Relaxed crystal structures

FeCr3S6 (R-3), relaxed in r2SCAN:
{"group": "R-3", "cell": {"a": 6.01, "c": 16.755}, "sites": [["Fe", "3b", 0, 0, 0.5], ["Cr", "3a", 0, 0, 0], ["Cr", "6c", 0, 0, 0.3262], ["S", "18f", 0.3397, -0.0055, 0.2548]]}

FeCr3S6 (R-3), relaxed in r2SCAN:
{"group": "R-3", "cell": {"a": 5.996, "c": 16.947}, "sites": [["Fe", "3a", 0, 0, 0], ["Cr", "3b", 0, 0, 0.5], ["Cr", "6c", 0, 0, 0.3217], ["S", "18f", 0.3376, -0.0159, 0.2541]]}
